Relaxed point defects in AgAlSi3O8 (P-1)

Each is one defect in a periodic cell, named by the atoms that it adds and removes. Nearby atoms may have rearranged, and its site needn't be the most stable one. Unless it was free, the lattice is the bulk crystal's, which may come from another functional.

One Al vacancy (Ag8Al7O64Si24, charge -3), loosely relaxed in r2SCAN:
103
Lattice="8.495 -7.3299 -0.1816 9.5263 3.8124 -6.4604 1.1736 -0.0702 12.7608" pbc="T T T"
Al 10.734 2.065 -5.429
Si 14.821 -1.222 -5.319
O 11.22 0.642 -4.564
O 6.889 2.648 -4.177
O 14.546 -2.181 -4.012
Si 14.161 -3.764 -3.811
Si 11.146 0.317 -2.996
O 10.918 -1.296 -2.86
O 9.935 1.196 -2.357
O 14.004 -4.012 -2.242
O 12.492 0.638 -2.156
O 10.547 -3.727 -2.103
O 17.679 -3.677 -1.964
O 5.222 0.52 -2
Ag 14.213 -0.979 -1.871
Si 10.454 -5.213 -1.476
Si 10.442 -2.184 -1.521
Ag 7.057 -1.109 -1.428
Si 9.178 2.108 -1.26
O 8.96 -5.699 -1.179
Al 5.973 1.882 -1.18
O 7.676 1.624 -1.081
O 9.066 -1.735 -1.001
O 16.095 -1.939 -0.678
O 11.709 -2.015 -0.489
O 4.32 -2.243 -0.245
O 11.319 -5.272 -0.1
O 9.997 2.059 0.146
O 6.588 -5.519 0.349
O 13.915 -5.309 0.289
O 6.478 -1.194 0.781
O 13.831 -1.381 0.858
Si 12.502 -4.998 0.971
Si 12.331 -1.978 0.998
Al 15.523 -1.759 0.958
Si 5.21 -2.023 1.111
Si 11.238 2.351 1.139
Ag 9.142 -5.761 1.51
Ag 7.258 0.825 1.528
O 12.433 -3.504 1.576
O 5.398 -3.539 1.724
O 9.075 -3.6 1.867
O 16.004 -3.15 1.855
O 1.821 -0.361 1.929
O 11.485 -1.105 2.026
O 4.258 -1.283 2.213
O 12.257 -5.975 2.262
O 8.997 -0.032 2.389
O 11.208 1.434 2.477
Si 3.223 -0.172 2.725
Si 10.484 -0.058 2.8
Si 8.751 -3.481 3.393
Si 15.905 -3.408 3.424
O 6.879 2.403 3.831
O 8.131 -4.951 3.864
O 7.596 -2.429 3.888
O 14.785 -2.411 4.05
O 17.307 -3.174 4.2
O 10.067 -3.186 4.34
O 3.127 -0.333 4.325
Ag 11.75 -4.791 4.43
O 10.691 -0.312 4.393
O 13.712 -0.08 4.448
O 6.625 -0.072 4.504
Ag 10.492 2.586 4.501
Si 6.797 -1.606 4.992
Si 7.997 -5.985 5.07
Al 3.638 -1.796 5.143
Si 13.907 -1.562 5.091
Si 6.633 1.421 5.085
Al 10.811 -1.843 5.174
O 5.328 -2.208 5.268
O 12.498 -2.285 5.358
O 13.72 -5.574 5.616
O 12.493 1.999 5.678
O 9.228 -5.703 6.087
O 7.839 1.643 6.134
O 7.591 -1.599 6.415
O 14.669 -1.447 6.512
O 10.19 -1.796 6.818
O 3.096 -1.717 6.809
O 10.202 2.184 7.119
O 11.54 -5.169 7.223
Al 13.244 -5.523 7.297
Si 10.062 -5.738 7.465
Si 8.785 -1.4 7.489
Si 8.748 1.64 7.472
Ag 12.163 -2.63 7.938
Ag 4.955 -2.633 7.966
O 8.796 0.12 8.039
O 14.005 -4.158 8.089
O 6.73 -4.162 8.174
O 1.632 0.058 8.169
O 5.207 0.353 8.329
O 9.292 -4.832 8.548
O 8.476 -2.327 8.784
Si 8.064 -3.883 9.052
Si 5.07 0.12 9.915
O 4.683 -1.467 10.137
O 12.306 -6.314 10.238
O 7.869 -4.161 10.61
Al 8.412 -5.556 11.505
Si 4.311 -2.371 11.454

One Al vacancy (Ag8Al7O64Si24, charge -2, atomic moments summing to 0.9 μB), loosely relaxed in r2SCAN:
103
Lattice="8.495 -7.3299 -0.1816 9.5263 3.8124 -6.4604 1.1736 -0.0702 12.7608" pbc="T T T"
Al 10.758 2.054 -5.43
Si 14.858 -1.201 -5.326
O 11.223 0.637 -4.545
O 6.899 2.682 -4.209
O 14.564 -2.144 -4.005
Si 14.176 -3.739 -3.82
Si 11.122 0.316 -2.979
O 10.804 -1.284 -2.842
O 14.022 -4.039 -2.252
O 9.933 1.215 -2.33
O 12.485 0.6 -2.152
O 10.477 -3.725 -2.088
O 5.278 0.445 -2.001
O 17.594 -3.686 -1.941
Ag 14.207 -0.988 -1.857
Si 10.461 -5.219 -1.47
Si 10.38 -2.188 -1.506
Ag 7.087 -1.167 -1.533
O 8.98 -5.757 -1.185
Al 5.974 1.854 -1.187
Si 9.149 2.106 -1.237
O 7.668 1.549 -1.041
O 9.003 -1.757 -0.925
O 16.076 -1.9 -0.655
O 11.657 -2.006 -0.495
O 4.418 -2.203 -0.341
O 11.329 -5.244 -0.094
O 9.946 2.077 0.18
O 6.61 -5.54 0.343
O 5.431 1.939 0.49
O 6.541 -1.109 0.621
O 13.787 -1.325 0.866
Si 12.51 -4.991 0.978
Si 5.268 -1.988 1.028
Si 12.298 -1.956 0.987
Al 15.484 -1.728 0.976
Si 11.209 2.36 1.151
Ag 9.115 -5.77 1.5
O 12.475 -3.485 1.544
O 5.495 -3.486 1.649
Ag 7.194 0.769 1.569
O 9.074 -3.599 1.89
O 15.936 -3.146 1.853
O 1.881 -0.372 1.899
O 11.38 -1.119 1.987
O 4.385 -1.184 2.124
O 12.261 -5.943 2.284
O 8.891 -0.021 2.423
O 11.134 1.421 2.472
Si 3.272 -0.165 2.702
Si 10.41 -0.064 2.783
Si 8.758 -3.502 3.421
Si 15.89 -3.424 3.421
O 6.915 2.354 3.789
O 8.135 -4.973 3.871
O 7.605 -2.444 3.927
O 14.766 -2.473 4.106
O 17.306 -3.179 4.167
O 3.178 -0.383 4.288
O 10.076 -3.208 4.367
O 10.616 -0.335 4.37
O 13.752 -0.088 4.425
Ag 11.775 -4.777 4.457
O 6.613 -0.094 4.512
Ag 10.516 2.581 4.521
Si 6.788 -1.625 5.023
Si 7.971 -5.987 5.092
Si 13.915 -1.558 5.113
Si 6.653 1.407 5.079
Al 3.628 -1.831 5.152
Al 10.791 -1.843 5.192
O 5.32 -2.237 5.286
O 12.488 -2.234 5.402
O 13.754 -5.545 5.613
O 12.544 1.963 5.687
O 9.22 -5.742 6.096
O 7.877 1.626 6.108
O 7.561 -1.596 6.458
O 14.69 -1.394 6.523
O 10.164 -1.791 6.835
O 3.054 -1.725 6.805
O 10.227 2.18 7.113
O 11.549 -5.182 7.213
Al 13.262 -5.496 7.293
Si 10.068 -5.741 7.467
Si 8.769 -1.383 7.514
Si 8.764 1.651 7.462
Ag 4.959 -2.608 7.944
Ag 12.17 -2.608 7.944
O 14.01 -4.119 8.088
O 8.792 0.139 8.064
O 6.725 -4.156 8.208
O 1.632 0.061 8.2
O 5.249 0.385 8.325
O 9.304 -4.802 8.53
O 8.463 -2.297 8.838
Si 8.072 -3.88 9.062
Si 5.101 0.119 9.901
O 4.674 -1.461 10.098
O 12.376 -6.283 10.253
O 7.911 -4.157 10.628
Si 4.344 -2.377 11.418
Al 8.429 -5.586 11.494

One Si vacancy (Ag8Al8O64Si23, charge -4), loosely relaxed in r2SCAN:
103
Lattice="8.495 -7.3299 -0.1816 9.5263 3.8124 -6.4604 1.1736 -0.0702 12.7608" pbc="T T T"
O 15.914 -1.691 -6.19
O 9.112 2.453 -5.546
Si 14.653 -1.238 -5.351
Al 10.79 2.075 -5.274
O 15.171 -4.643 -4.592
O 11.028 0.646 -4.32
O 14.357 -2.197 -4.079
Si 13.965 -3.773 -3.926
O 11.103 -1.461 -2.753
Si 11.212 0.184 -2.802
O 9.631 2.842 -2.62
O 13.874 -4.145 -2.383
O 12.639 0.668 -2.21
O 5.222 0.439 -2.068
Ag 16.938 -2.929 -2.011
O 10.659 -3.794 -1.917
Ag 7.251 -0.987 -1.828
Ag 14.243 -0.776 -1.8
O 10.066 0.538 -1.72
Si 10.762 -2.279 -1.363
Si 9.227 1.91 -1.403
Al 5.97 1.844 -1.291
Si 10.481 -5.232 -1.2
O 7.669 1.416 -1.238
O 8.97 -5.631 -0.892
O 15.578 -1.98 -0.814
O 9.369 -1.906 -0.658
O 12.041 -2.021 -0.406
O 4.444 -2.052 -0.329
O 9.727 2.326 0.135
O 11.318 -5.133 0.181
O 5.461 2.009 0.376
O 6.854 -1.609 0.565
Al 16.183 -1.716 0.767
Al 8.575 -1.678 0.883
Si 5.376 -2.05 1.003
Si 12.661 -4.914 1.066
Si 12.721 -1.878 1.09
Si 11.024 2.47 1.113
O 14.156 -1.219 1.189
Ag 7.631 1.704 1.474
O 5.289 -3.533 1.649
O 12.731 -3.415 1.65
O 9.091 -0.182 1.654
O 16.11 -3.157 1.833
O 2.248 -0.414 1.785
O 11.639 -0.997 1.926
O 9.054 -2.865 1.988
Ag 9.228 -6.193 2.113
O 4.777 -1.037 2.097
O 12.519 -5.901 2.334
O 10.871 1.486 2.43
Si 10.443 -0.109 2.553
Si 3.57 -0.118 2.694
O 7.967 -4.895 3.153
Si 8.577 -3.457 3.418
Si 16.011 -3.318 3.411
O 7.049 2.453 3.824
O 7.344 -2.514 4.019
O 17.437 -3.025 4.134
O 14.897 -2.391 4.125
O 10.282 -0.485 4.1
O 3.354 -0.387 4.242
O 13.821 -0.038 4.403
O 9.803 -3.29 4.461
O 6.769 -0.04 4.468
Ag 10.668 2.743 4.56
Al 10.695 -1.936 5.011
Si 13.866 -1.547 5.014
O 12.415 -2.184 5.074
Si 6.773 -1.528 5.13
Si 6.794 1.453 5.085
Al 3.626 -1.764 5.228
O 5.305 -1.937 5.629
O 12.517 1.809 5.801
O 5.478 1.763 5.904
O 8.153 1.601 5.967
O 7.682 -1.477 6.484
O 14.453 -1.39 6.523
O 8.511 -5.611 6.695
O 10.285 -1.638 6.726
O 2.819 -1.739 6.764
O 11.334 -5.265 6.929
Al 13.046 -5.497 7.18
Si 8.833 1.75 7.427
Si 9.87 -5.669 7.51
Si 8.919 -1.271 7.489
Ag 12.041 -2.595 7.843
O 13.744 -4.109 8.049
Ag 4.921 -2.796 8.051
O 8.936 0.247 8.067
O 7.019 -4.11 8.297
O 1.576 0.113 8.261
O 4.943 0.472 8.399
O 9.642 -4.674 8.812
O 8.726 -2.189 8.834
Si 8.325 -3.775 9.157
Si 4.975 0.14 9.957
O 4.569 -1.451 10.126
O 8.106 -3.936 10.746
O 3.805 0.922 10.766
Si 4.345 -2.359 11.468
Al 8.451 -5.456 11.567

One Si vacancy (Ag8Al8O64Si23, charge -3, atomic moments summing to 0.9 μB), loosely relaxed in r2SCAN:
103
Lattice="8.495 -7.3299 -0.1816 9.5263 3.8124 -6.4604 1.1736 -0.0702 12.7608" pbc="T T T"
O 15.933 -1.729 -6.179
O 9.123 2.456 -5.492
Si 14.667 -1.24 -5.367
Al 10.811 2.055 -5.339
O 15.181 -4.642 -4.581
O 11.033 0.63 -4.377
O 14.362 -2.184 -4.08
Si 13.979 -3.765 -3.918
Si 11.184 0.189 -2.854
O 11.072 -1.45 -2.765
O 13.927 -4.075 -2.353
O 9.663 3.075 -2.384
O 12.59 0.675 -2.22
O 5.229 0.465 -2.101
O 10.646 -3.8 -1.935
Ag 14.188 -0.783 -1.898
Ag 7.235 -0.954 -1.818
O 9.996 0.597 -1.839
Ag 17.161 -2.623 -1.725
Si 10.762 -2.285 -1.382
Si 9.236 1.944 -1.355
O 7.663 1.557 -1.254
Al 5.949 1.86 -1.297
Si 10.483 -5.243 -1.22
O 8.979 -5.669 -0.888
O 15.752 -1.538 -0.841
O 9.395 -1.888 -0.645
O 12.071 -2.021 -0.452
O 4.426 -2.062 -0.338
O 11.318 -5.13 0.163
O 9.694 2.271 0.21
O 5.46 1.986 0.377
O 6.846 -1.574 0.538
Al 8.562 -1.71 0.879
Al 16.104 -1.618 0.863
Si 5.372 -2.043 0.983
Si 12.656 -4.927 1.058
Si 12.73 -1.896 1.053
O 14.178 -1.236 1.096
Si 11.023 2.446 1.146
Ag 7.565 1.55 1.524
O 5.326 -3.532 1.627
O 12.745 -3.421 1.625
O 9.114 -0.248 1.683
O 16.058 -3.135 1.803
O 2.246 -0.437 1.755
Ag 9.144 -6.183 1.877
O 11.677 -1.008 1.907
O 8.951 -2.965 1.952
O 4.78 -1.038 2.089
O 12.492 -5.906 2.324
O 10.894 1.452 2.451
Si 10.474 -0.142 2.565
Si 3.556 -0.129 2.676
O 7.962 -4.963 3.174
Si 8.543 -3.487 3.424
Si 15.992 -3.334 3.383
O 7.069 2.423 3.796
O 7.316 -2.561 4.045
O 17.421 -3.015 4.098
O 14.869 -2.433 4.116
O 10.317 -0.534 4.103
O 3.339 -0.383 4.226
O 9.791 -3.325 4.432
O 13.819 -0.065 4.379
O 6.789 -0.067 4.494
Ag 10.623 2.729 4.552
Al 10.692 -1.983 5.023
Si 13.86 -1.57 5.012
O 12.414 -2.216 5.105
Si 6.815 1.441 5.081
Al 3.596 -1.758 5.212
Si 6.756 -1.556 5.155
O 5.273 -1.959 5.622
O 12.497 1.796 5.738
O 5.506 1.773 5.905
O 8.18 1.623 5.956
O 7.653 -1.525 6.517
O 14.469 -1.395 6.51
O 2.79 -1.749 6.75
O 10.262 -1.686 6.727
O 8.5 -5.636 6.777
O 11.339 -5.294 6.957
Al 13.063 -5.507 7.178
Si 8.836 1.748 7.43
Si 8.908 -1.29 7.497
Si 9.889 -5.695 7.566
Ag 12.047 -2.618 7.83
Ag 4.92 -2.75 8.022
O 13.752 -4.131 8.083
O 8.929 0.236 8.052
O 1.577 0.085 8.304
O 7.011 -4.079 8.398
O 4.946 0.442 8.374
O 9.646 -4.679 8.84
O 8.743 -2.18 8.87
Si 8.348 -3.758 9.217
Si 4.98 0.13 9.934
O 4.597 -1.467 10.106
O 3.812 0.915 10.745
O 8.151 -3.925 10.806
Si 4.344 -2.381 11.439
Al 8.457 -5.481 11.568

One interstitial O atom (Ag8Al8O65Si24, charge -2), loosely relaxed in r2SCAN:
105
Lattice="8.495 -7.3299 -0.1816 9.5263 3.8124 -6.4604 1.1736 -0.0702 12.7608" pbc="T T T"
Al 10.792 2.055 -5.355
Si 14.754 -1.246 -5.332
O 11.06 0.571 -4.519
O 6.781 2.634 -4.295
O 14.54 -2.203 -4.025
Si 14.1 -3.773 -3.836
Si 11.108 0.28 -2.94
O 10.692 -1.269 -2.692
O 13.99 -4.066 -2.269
O 12.558 0.667 -2.335
O 10.041 1.249 -2.175
O 5.151 0.466 -2.059
O 17.514 -3.715 -2.018
O 10.545 -3.657 -1.882
Ag 14.105 -1.111 -1.821
Ag 7.001 -1.039 -1.804
Si 10.463 -5.179 -1.362
Si 9.058 2.099 -1.251
Si 10.532 -2.136 -1.172
O 7.6 1.467 -1.204
Al 5.91 1.813 -1.233
O 8.961 -5.662 -1.027
O 8.953 -1.649 -0.894
O 12.122 -1.649 -0.754
O 16.083 -1.877 -0.706
O 4.564 -2.089 -0.378
O 11.335 -5.347 0
O 6.548 -5.485 0.33
O 9.624 2.2 0.276
O 5.44 1.836 0.452
O 10.537 -2.513 0.572
O 6.887 -1.555 0.795
Si 12.24 -1.972 0.902
Al 8.734 -1.944 0.876
Si 12.574 -5.008 0.989
Si 5.391 -2.043 1.041
Al 15.526 -1.721 0.958
O 13.848 -1.35 0.958
Si 10.983 2.38 1.137
Ag 8.901 -5.886 1.486
O 12.668 -3.49 1.465
Ag 7.277 0.869 1.608
O 5.301 -3.542 1.677
O 16.031 -3.14 1.832
O 8.517 -3.385 1.917
O 9.121 -0.516 1.912
O 4.587 -1.044 2.039
O 1.995 -0.402 1.951
O 11.747 -0.965 2.135
O 12.315 -5.901 2.343
O 10.813 1.458 2.476
Si 3.403 -0.157 2.716
Si 10.478 -0.153 2.701
Si 15.956 -3.432 3.393
Si 8.568 -3.505 3.498
O 8.205 -5.086 3.75
O 7.045 2.316 3.755
O 14.805 -2.524 4.097
O 9.999 -3.184 4.203
O 17.359 -3.174 4.17
O 7.421 -2.616 4.215
O 3.311 -0.37 4.299
O 10.364 -0.356 4.295
Ag 11.872 -4.717 4.41
O 6.667 -0.128 4.507
O 13.852 -0.078 4.466
Ag 10.599 2.601 4.605
Si 7.946 -6.03 5.04
Al 10.733 -1.857 5.101
Si 13.903 -1.6 5.057
Si 6.769 1.387 5.065
O 12.435 -2.227 5.204
Al 3.548 -1.858 5.18
Si 6.688 -1.6 5.218
O 13.915 -5.498 5.63
O 5.222 -2.115 5.571
O 12.612 1.902 5.776
O 9.187 -5.774 6.045
O 8.052 1.55 6.037
O 14.598 -1.506 6.517
O 7.545 -1.451 6.577
O 2.731 -1.852 6.728
O 10.16 -1.835 6.757
O 11.541 -5.206 7.019
Al 13.246 -5.486 7.243
O 10.266 2.331 7.199
Si 10.074 -5.742 7.393
Si 8.836 -1.349 7.531
Si 8.827 1.67 7.456
O 6.835 -4.164 8.142
O 13.894 -4.113 8.121
Ag 4.52 -2.931 8.118
O 8.965 0.171 8.082
Ag 11.994 -2.652 8.158
O 1.608 0.076 8.175
O 5.091 0.387 8.307
O 9.414 -4.765 8.488
O 8.572 -2.297 8.826
Si 8.146 -3.876 9.017
Si 4.962 0.135 9.881
O 4.573 -1.458 10.104
O 12.256 -6.26 10.285
O 7.965 -4.15 10.585
Al 8.415 -5.56 11.494
Si 4.422 -2.365 11.467

One interstitial O atom (Ag8Al8O65Si24, charge -1, atomic moments summing to 0.9 μB), loosely relaxed in r2SCAN:
105
Lattice="8.495 -7.3299 -0.1816 9.5263 3.8124 -6.4604 1.1736 -0.0702 12.7608" pbc="T T T"
Al 10.805 2.052 -5.368
Si 14.765 -1.246 -5.333
O 11.095 0.574 -4.518
O 6.782 2.647 -4.302
O 14.531 -2.189 -4.013
Si 14.099 -3.768 -3.843
Si 11.109 0.29 -2.942
O 10.681 -1.265 -2.703
O 13.994 -4.074 -2.274
O 12.556 0.621 -2.285
O 10.039 1.261 -2.187
O 5.22 0.416 -2.063
O 17.451 -3.718 -2.009
O 10.523 -3.686 -1.9
Ag 14.029 -1.135 -1.795
Ag 7.108 -1.002 -1.773
Si 10.469 -5.21 -1.356
Si 10.527 -2.166 -1.246
O 7.609 1.408 -1.199
Al 5.918 1.81 -1.234
Si 9.053 2.1 -1.248
O 8.966 -5.697 -1.045
O 8.957 -1.641 -0.906
O 12.115 -1.723 -0.752
O 16.047 -1.842 -0.722
O 4.553 -2.103 -0.392
O 11.313 -5.321 0.025
O 6.567 -5.494 0.344
O 9.629 2.204 0.269
O 5.435 1.869 0.445
O 10.527 -2.471 0.538
O 6.887 -1.561 0.691
Si 12.265 -1.959 0.931
Al 8.714 -1.927 0.882
Si 12.566 -5.008 0.999
Si 5.389 -2.05 1.011
Al 15.536 -1.71 0.965
O 13.852 -1.348 0.951
Si 10.979 2.395 1.147
Ag 8.835 -5.969 1.5
O 12.611 -3.485 1.491
Ag 7.277 0.925 1.649
O 5.327 -3.538 1.674
O 16.018 -3.145 1.826
O 8.54 -3.36 1.915
O 9.104 -0.501 1.895
O 2.024 -0.41 1.929
O 4.626 -1.037 2.023
O 11.727 -0.934 2.112
O 12.335 -5.907 2.349
O 10.784 1.475 2.485
Si 3.426 -0.167 2.704
Si 10.456 -0.135 2.704
Si 15.943 -3.433 3.39
Si 8.572 -3.508 3.503
O 8.196 -5.09 3.739
O 7.04 2.31 3.756
O 14.782 -2.531 4.086
O 10.001 -3.199 4.213
O 17.343 -3.165 4.166
O 7.425 -2.615 4.213
O 3.318 -0.404 4.282
O 10.346 -0.374 4.29
Ag 11.886 -4.72 4.419
O 6.661 -0.134 4.522
O 13.841 -0.089 4.451
Ag 10.594 2.62 4.61
Si 7.917 -6.024 5.037
Al 10.72 -1.863 5.114
Si 13.898 -1.604 5.056
Si 6.769 1.384 5.073
O 12.427 -2.222 5.23
Al 3.552 -1.863 5.199
Si 6.689 -1.608 5.226
O 13.919 -5.492 5.638
O 5.225 -2.143 5.574
O 12.604 1.895 5.756
O 8.063 1.551 6.033
O 9.149 -5.779 6.054
O 14.614 -1.503 6.509
O 7.539 -1.465 6.591
O 2.732 -1.849 6.745
O 10.149 -1.837 6.777
O 11.533 -5.215 7.006
Al 13.242 -5.482 7.247
O 10.276 2.33 7.213
Si 10.06 -5.73 7.387
Si 8.825 -1.34 7.546
Si 8.83 1.677 7.455
O 13.885 -4.101 8.126
Ag 4.55 -2.906 8.116
Ag 12.043 -2.602 8.065
O 8.961 0.18 8.095
O 6.833 -4.154 8.168
O 1.594 0.091 8.183
O 5.122 0.399 8.314
O 9.417 -4.727 8.474
O 8.551 -2.258 8.877
Si 8.149 -3.861 9.036
Si 5.006 0.116 9.882
O 4.594 -1.469 10.092
O 12.326 -6.275 10.322
O 7.995 -4.133 10.607
Al 8.418 -5.568 11.496
Si 4.412 -2.377 11.45

One interstitial Ag atom (Ag9Al8O64Si24, charge +1), loosely relaxed in r2SCAN:
105
Lattice="8.495 -7.3299 -0.1816 9.5263 3.8124 -6.4604 1.1736 -0.0702 12.7608" pbc="T T T"
Al 10.801 2.109 -5.38
O 9.075 2.408 -5.433
Si 14.68 -1.235 -5.34
O 11.223 0.675 -4.501
Ag 17.099 -2.992 -4.335
O 6.746 2.621 -4.27
O 14.49 -2.216 -4.033
Si 14.044 -3.79 -3.812
Si 11.173 0.372 -2.934
O 10.692 -1.185 -2.708
O 14.001 -4.058 -2.24
O 12.592 0.603 -2.192
O 10.085 1.348 -2.227
O 10.535 -3.665 -2.045
O 17.424 -3.678 -1.978
O 5.144 0.457 -1.989
Ag 7.047 -1.118 -1.779
Ag 14.224 -0.972 -1.845
Si 10.51 -5.177 -1.457
Si 10.552 -2.168 -1.409
Si 9.074 2.108 -1.25
O 7.648 1.391 -1.239
Al 5.958 1.805 -1.234
O 9.035 -5.609 -0.967
O 16.081 -1.767 -0.672
O 9.231 -1.882 -0.553
O 11.887 -1.949 -0.508
O 4.425 -2.153 -0.366
O 11.487 -5.193 -0.136
O 9.667 2.197 0.258
O 6.514 -5.461 0.361
O 5.569 1.946 0.474
O 6.755 -1.603 0.68
Si 12.675 -4.959 0.962
Si 5.259 -2.073 1.019
Si 12.503 -1.911 0.999
Al 8.449 -1.826 1.001
Al 15.628 -1.638 1.021
O 13.94 -1.215 0.963
Si 11.026 2.369 1.14
Ag 9.662 -5.319 1.441
O 12.626 -3.451 1.517
O 5.244 -3.547 1.713
Ag 7.401 1.168 1.659
O 16.083 -3.093 1.845
O 8.996 -0.45 1.943
O 1.99 -0.289 1.866
O 8.772 -3.277 1.962
O 11.511 -1.142 1.993
O 4.557 -1.032 2.026
O 12.333 -5.867 2.282
O 10.85 1.391 2.436
Si 10.413 -0.172 2.683
Si 3.392 -0.116 2.676
Si 16.018 -3.369 3.418
Si 8.604 -3.479 3.564
O 8.17 -5.057 3.767
O 7.075 2.39 3.784
O 7.392 -2.556 4.085
O 14.875 -2.431 4.08
O 17.423 -3.109 4.192
O 3.264 -0.368 4.249
O 10.366 -0.419 4.26
O 9.974 -3.237 4.363
O 13.732 -0.086 4.428
Ag 11.879 -4.77 4.469
O 6.741 -0.078 4.503
Ag 10.655 2.708 4.507
Si 13.885 -1.593 5.023
Si 7.941 -5.984 5.1
O 12.452 -2.303 5.137
Al 10.766 -1.867 5.128
Si 6.801 1.433 5.074
Al 3.582 -1.8 5.194
Si 6.749 -1.556 5.177
O 13.941 -5.495 5.644
O 5.272 -2.042 5.558
O 12.505 1.932 5.714
O 8.093 1.594 6.037
O 9.188 -5.795 6.082
O 7.657 -1.548 6.517
O 14.533 -1.49 6.512
O 2.797 -1.809 6.747
O 10.275 -1.765 6.809
O 11.557 -5.284 7.023
Al 13.26 -5.535 7.25
Si 10.089 -5.774 7.431
Si 8.897 -1.358 7.533
Si 8.802 1.643 7.477
Ag 12.128 -2.598 7.962
Ag 4.963 -2.549 7.979
O 8.932 0.158 8.096
O 6.88 -4.089 8.243
O 13.845 -4.14 8.157
O 1.589 0.048 8.228
O 5.189 0.352 8.312
O 9.444 -4.775 8.517
O 8.663 -2.269 8.865
Si 8.231 -3.846 9.081
Si 5.001 0.114 9.886
O 4.565 -1.462 10.091
O 12.255 -6.285 10.222
O 8.088 -4.071 10.662
Si 4.318 -2.379 11.425
Al 8.474 -5.516 11.552

O in place of one Ag atom (Ag7Al8O65Si24, charge -1), loosely relaxed in r2SCAN:
104
Lattice="8.495 -7.3299 -0.1816 9.5263 3.8124 -6.4604 1.1736 -0.0702 12.7608" pbc="T T T"
Al 10.645 2.083 -5.43
Si 14.763 -1.218 -5.298
O 11.039 0.634 -4.519
O 6.905 2.691 -4.171
O 14.534 -2.147 -3.968
Si 14.169 -3.741 -3.792
Si 11.034 0.31 -2.962
O 10.686 -1.298 -2.787
O 14.013 -3.994 -2.217
O 12.439 0.562 -2.199
O 9.871 1.165 -2.22
O 5.303 0.5 -2.078
O 10.411 -3.754 -1.994
O 17.501 -3.687 -2.032
Ag 14.291 -0.987 -1.874
Ag 7.128 -1.034 -1.837
Si 10.498 -2.236 -1.459
Si 10.404 -5.25 -1.326
O 8.933 -5.818 -1.17
Al 5.919 1.876 -1.186
Si 9.07 2.149 -1.237
O 7.61 1.549 -0.971
O 9.19 -1.788 -0.66
O 16.273 -1.778 -0.648
O 11.805 -2.032 -0.524
O 4.374 -1.996 -0.189
O 11.176 -5.149 0.098
O 9.834 2.24 0.192
O 6.507 -5.469 0.338
O 5.312 1.921 0.454
O 6.83 -1.586 0.57
O 13.922 -1.315 0.772
Al 8.513 -1.777 0.943
Si 12.466 -4.963 1.038
Si 12.465 -1.95 0.954
Al 15.61 -1.706 0.962
Si 5.38 -2.025 1.075
Si 11.134 2.402 1.127
O 12.544 -3.443 1.586
O 2.656 -0.655 1.596
Ag 7.285 1.197 1.641
O 5.34 -3.51 1.73
O 9.042 -0.332 1.812
O 8.892 -3.162 1.896
O 15.908 -3.163 1.863
O 11.574 -1.047 1.943
O 1.223 -0.178 1.936
O 4.989 -0.965 2.248
O 12.352 -5.868 2.403
O 10.91 1.452 2.434
Si 10.431 -0.11 2.616
Si 3.686 -0.151 2.766
Si 8.7 -3.469 3.449
Si 15.844 -3.416 3.445
O 8.243 -5.006 3.705
O 6.893 2.339 3.821
O 7.526 -2.491 4.03
O 14.702 -2.486 4.123
O 17.25 -3.162 4.189
O 10.314 -0.377 4.185
O 10.05 -3.19 4.31
O 3.318 -0.455 4.279
Ag 11.73 -4.737 4.504
O 13.902 -0.022 4.483
O 6.56 -0.12 4.553
Ag 10.503 2.641 4.562
Si 8.069 -5.982 4.976
Al 10.702 -1.781 5.129
Si 6.707 -1.641 5.114
Si 13.889 -1.518 5.117
Si 6.557 1.395 5.111
Al 3.579 -1.924 5.177
O 12.403 -2.081 5.306
O 5.267 -2.299 5.382
O 13.646 -5.543 5.605
O 12.462 1.876 5.682
O 9.388 -5.825 5.924
O 7.704 1.586 6.205
O 7.487 -1.597 6.534
O 14.572 -1.446 6.585
O 2.941 -1.838 6.8
O 10.109 -1.705 6.771
O 10.116 2.016 6.956
O 11.531 -5.062 7.244
Al 13.223 -5.461 7.312
Si 10.084 -5.727 7.389
Si 8.739 -1.369 7.532
Si 8.684 1.616 7.486
Ag 12.191 -2.509 7.872
Ag 4.906 -2.597 8.042
O 14.002 -4.114 8.115
O 1.704 0.093 8.171
O 8.701 0.123 8.152
O 6.687 -4.128 8.304
O 9.193 -4.852 8.391
O 5.113 0.402 8.352
O 8.54 -2.329 8.839
Si 8.084 -3.892 9.076
Si 5.071 0.156 9.938
O 4.674 -1.423 10.17
O 12.416 -6.263 10.429
O 8.015 -4.142 10.648
Al 8.406 -5.6 11.542
Si 4.352 -2.314 11.51
